Relaxed surfaces of K2Ta2MoTeO12 (C2)

Miller indices refer to the conventional cell with roughly a = 12.5 Å, b = 7.3 Å, c = 7.2 Å, beta = 123.8°. A slab's termination, or an adsorbate's site, needn't be the most stable one. Unless it was free, the lattice is the bulk crystal's, which may come from another functional.

A (001) slab (4 K, 2 Mo, 24 O, 4 Ta and 2 Te atoms), relaxed in r2SCAN with the first 13 atoms held:
36
Lattice="7.2637 0 0 -3.5846 6.3176 0 0 0 27.5708" pbc="T T F"
Ta -1.899 3.383 11.717
Te -0.077 0.261 11.907
Ta 3.538 0.217 12.098
O -0.467 2.094 12.27
O 3.994 2.116 12.266
O 1.838 6.029 12.331
O 0.352 0.031 13.779
O -1.916 3.992 13.792
O -0.514 6.301 13.881
K 1.584 2.912 13.996
Mo -2.022 5.368 14.913
K 4.91 0.975 15.83
O 1.63 0.822 15.945
O 5.22 1.513 7.554
O 1.722 5.323 8.584
K -1.757 5.282 8.881
Mo 5.269 0.686 9.041
O -0.324 0.625 10.007
O 3.711 0.675 9.973
O 5.366 2.819 9.984
K 1.837 3.194 10.28
O 3.977 4.788 11.416
O -0.47 4.735 11.52
O 1.705 0.822 11.63
O 3.727 4.685 15.902
O -0.859 4.753 16.118
O 0.047 2.633 17.394
O 1.425 5.029 17.418
Ta 1.433 1.262 17.73
Ta 3.301 4.526 17.738
O 2.669 2.72 18.066
O -2.182 3.935 18.188
Te -0.289 4.409 18.155
O -3.528 6.311 18.304
O -0.795 6.291 18.261
O 0.258 4.065 19.81

A (10-1) slab (6 K, 3 Mo, 36 O, 6 Ta and 3 Te atoms), relaxed in r2SCAN with the first 26 atoms held:
54
Lattice="7.3108 0 0 0 10.4122 0 0 0 26.4261" pbc="T T F"
Ta 1.968 7.665 11.241
O 3.859 0.603 11.398
K 6.969 1.042 11.353
K 3.313 4.083 11.449
O 0.204 4.522 11.404
O 3.838 7.109 11.428
O 0.183 8.428 11.374
Ta 5.623 7.872 11.561
O 1.574 6.444 12.782
O 6.134 6.47 12.839
O 2.485 9.125 12.75
O 5.187 9.136 12.852
Mo 3.621 0 13.213
Te 0.187 5.206 13.213
O 5.187 1.276 13.574
O 6.134 3.942 13.587
O 1.574 3.968 13.644
O 2.485 1.287 13.676
Ta 5.623 2.54 14.866
O 3.838 3.303 14.998
O 0.204 5.89 15.022
K 3.313 6.329 14.977
O 3.859 9.81 15.028
O 0.183 1.984 15.052
K 6.969 9.37 15.073
Ta 1.968 2.748 15.185
O 1.986 2.251 6.76
K 1.151 10.106 6.939
O 3.639 9.913 7.823
O 6.733 4.559 8.315
Ta 2.285 2.411 8.492
O 4.06 1.773 9.183
O 1.253 1.142 9.254
O 1.797 4.063 9.303
Mo 0.184 5.256 9.648
Te 3.83 10.287 9.574
O 1.515 6.595 9.726
O 6.212 6.434 10.098
O 2.439 9.14 10.097
O 5.328 9.265 10.052
O 2.439 1.272 16.329
O 6.212 3.978 16.328
O 5.328 1.148 16.375
O 1.515 3.817 16.7
Mo 0.184 5.156 16.778
Te 3.83 0.126 16.852
O 1.797 6.349 17.123
O 4.06 8.639 17.244
O 1.253 9.27 17.173
Ta 2.285 8.001 17.934
O 6.733 5.853 18.112
O 3.639 0.499 18.604
K 1.151 0.307 19.487
O 1.986 8.161 19.666

A (001) slab (4 K, 2 Mo, 24 O, 4 Ta and 2 Te atoms), relaxed in r2SCAN with the first 15 atoms held:
36
Lattice="7.2637 0 0 -3.5846 6.3176 0 0 0 27.8013" pbc="T T F"
O 4.113 2.071 11.741
O -0.432 2.023 11.843
O 1.845 6.031 11.754
K -1.918 4.951 11.958
Mo 5.324 1.09 12.875
K 1.408 3.014 13.792
O 5.392 2.862 13.907
O 4.075 0.502 13.996
O 6.775 0.521 14.009
O 1.709 0.826 15.518
O -0.473 4.717 15.523
O 3.994 4.773 15.457
Ta -1.899 3.383 15.691
Te -0.077 0.261 15.881
Ta 3.538 0.217 16.071
O 2.089 4.863 7.784
K -1.77 5.488 8.399
O 4.074 0.503 9.288
O 6.899 0.54 9.35
O 5.521 2.913 9.417
Ta 1.936 5.407 9.438
Te 3.739 2.293 9.922
O 0.506 4.121 9.968
O 1.896 1.722 10.064
Ta 0.007 2.263 10.112
O 3.335 4.17 10.22
O 3.957 2.078 16.04
O -0.463 2.107 16.146
O 1.818 6.027 16.234
O 0.452 0.049 17.68
O 5.086 3.736 17.716
O 3.058 0.145 17.9
K 1.708 2.703 18.176
Mo -1.527 5.05 18.777
O -0.125 4.282 19.421
O -2.498 5.392 20.131

A (111) slab (6 K, 3 Mo, 36 O, 6 Ta and 3 Te atoms), relaxed in r2SCAN with the first 22 atoms held:
54
Lattice="7.2637 0 0 0.1771 10.2948 0 0 0 26.6171" pbc="T T F"
O 0.492 4.022 11.449
O 3.289 3.938 11.469
O 4.252 6.537 11.458
O 6.952 6.544 11.48
K 5.346 1.044 12.402
Te 0.1 5.24 12.847
O 5.569 8.505 12.764
K 1.585 8.695 12.759
O 1.845 2.04 12.867
O 5.599 4.546 12.871
O 1.886 5.911 12.883
Ta 3.715 5.094 12.976
O 0.529 3.961 14.233
O 4.171 6.537 14.221
O 6.973 6.516 14.212
O 3.248 3.863 14.288
Ta 5.542 7.886 14.516
Mo 1.74 2.502 14.581
O 0.491 1.371 15.148
O 4.171 9.151 15.138
O 3.19 1.378 15.169
O 6.968 9.067 15.159
O 3.651 9.737 7.781
O 0.361 9.844 7.835
K 1.855 7.516 8.189
O 1.909 4.659 8.99
O 5.553 7.124 9.144
Ta 0.021 0.211 9.438
Te 3.591 0.207 9.385
O 3.216 2.068 9.479
O 5.38 0.87 9.617
O 0.475 2.127 9.608
K 5.496 3.878 9.586
Ta 1.871 3.373 10.183
O 2.047 10.164 10.159
O 6.938 9.049 10.606
O 4.248 9.142 10.651
Mo 5.519 7.651 10.764
K 5.511 3.54 15.816
K 1.917 6.121 15.841
Te 3.62 0.099 16.513
O 5.409 0.695 16.518
O 1.761 3.461 16.505
Ta 7.249 0.002 16.566
O 5.562 6.895 16.631
O 2.018 9.748 16.56
O 3.332 1.333 17.944
O 0.276 1.378 17.941
O 4.142 9.042 17.931
O 7.046 8.926 17.996
Ta 1.792 2.506 18.097
Mo 5.563 7.889 18.085
O 1.817 3.608 19.441
O 5.488 6.926 19.459

A (110) slab (4 K, 2 Mo, 24 O, 4 Ta and 2 Te atoms), relaxed in r2SCAN with the first 15 atoms held:
36
Lattice="7.2503 0 0 3.5085 6.3602 0 0 0 26.1149" pbc="T T F"
O 3.971 3.818 11.55
O 5.449 1.457 11.578
O 6.759 3.818 11.557
Mo 7.25 2.121 11.753
Te 3.625 1.994 11.934
Ta 5.218 5.282 11.954
O 0.39 0.183 12.306
O 1.801 2.51 12.318
O 3.222 0.176 12.352
O 4.028 2.217 13.786
O 6.86 2.258 13.763
O 5.392 4.665 13.805
K 8.923 5.67 13.87
Ta 5.541 3.017 14.83
K 1.836 1.083 15.115
O 1.645 1.766 7.447
O 0.807 0.536 7.625
K 6.837 3.331 8.111
O 7.275 6.003 8.126
Ta 2.406 0.567 8.826
K 9.653 5.879 9.545
O 5.231 5.593 10.014
O 7.745 1.734 10.112
O 3.296 1.755 10.068
O 5.28 1.28 15.779
O 3.878 3.799 15.861
O 6.581 3.67 16.391
O 9.322 5.332 16.958
Mo 3.003 3.802 17.44
Ta 4.813 0.651 17.51
O 3.303 1.885 17.466
O 8.555 3.186 18.254
Te 6.777 3.789 18.31
O 7.096 5.663 18.289
O 5.97 1.47 18.581
O 4.097 4.342 18.62
